Relaxed structures from a DFT study of the aqueous equilibrium [Au(H2O)2]⁺ + S2O3²⁻ ⇌ [Au(S2O3)(H2O)]⁻ + H2O; ligand, in any protonation state: thiosulfate

They can include metastable forms and fragments. Learned potentials proposed many of the starting structures.

A dissolved species (1 Au, 2 H, 4 O and 2 S atoms, charge -1, singlet), relaxed in B3LYP-D4 in a continuum of water:
9
pbc="F F F"
Au -0.738 0.179 0.904
S 0.998 1.503 0.274
S 1.79 0.477 -1.406
O 0.743 0.405 -2.433
O 2.915 1.339 -1.799
O 2.225 -0.855 -0.966
O -2.389 -1.063 1.514
H -2.299 -1.389 2.427
H -3.244 -0.597 1.485

A dissolved species (1 Au, 2 H, 4 O and 2 S atoms, charge -1, singlet), relaxed in B3LYP-D4 in a continuum of water:
9
pbc="F F F"
Au 0.013 -1.27 -0.341
S -0.838 -0.554 1.641
S -0.544 1.545 1.544
O -1.309 2.06 0.4
O 0.896 1.8 1.408
O -1.08 1.999 2.836
O 0.802 -2.051 -2.188
H 1.734 -1.809 -2.329
H 0.325 -1.72 -2.969

A dissolved species with 12 outer waters (1 Au, 26 H, 16 O and 2 S atoms, charge -1, singlet), relaxed in B3LYP-D4 in a continuum of water:
45
pbc="F F F"
Au -1.107 1.174 0.854
S 0.925 2.172 0.587
S 2.199 0.551 0.19
O 1.484 -0.439 -0.644
O 3.34 1.141 -0.512
O 2.587 -0.046 1.482
O -3.031 0.309 0.957
H -3.149 -0.302 1.755
H -3.753 1 0.989
O 0.361 2.769 -2.693
H 1.265 2.491 -2.984
H 0.44 2.778 -1.719
O -0.41 -2.469 -0.03
H -1.199 -2.112 -0.503
H 0.275 -1.785 -0.166
O 2.875 1.745 -3.3
H 2.565 0.898 -3.7
H 3.108 1.514 -2.378
O 0.789 -0.468 3.595
H 1.407 -0.321 2.847
H 0.21 0.31 3.579
O -0.846 -2.515 2.682
H -0.242 -1.815 3.025
H -0.697 -2.513 1.703
O 1.779 -0.607 -4.341
H 2.184 -1.27 -3.737
H 0.914 -0.416 -3.917
O -4.915 2.189 0.965
H -4.73 2.884 1.617
H -5.795 1.855 1.203
O -3.257 -1.376 2.938
H -2.366 -1.829 2.896
H -3.285 -0.945 3.806
O -0.426 0.078 -2.663
H 0.2 -0.125 -1.937
H -0.336 1.054 -2.756
O -2.535 -1.251 -1.401
H -2.843 -0.695 -0.658
H -1.901 -0.682 -1.896
O 3.765 1.575 3.491
H 3.375 1.025 2.781
H 3.131 1.502 4.22
O 2.833 -2.24 -2.33
H 2.413 -3.109 -2.24
H 2.397 -1.68 -1.655
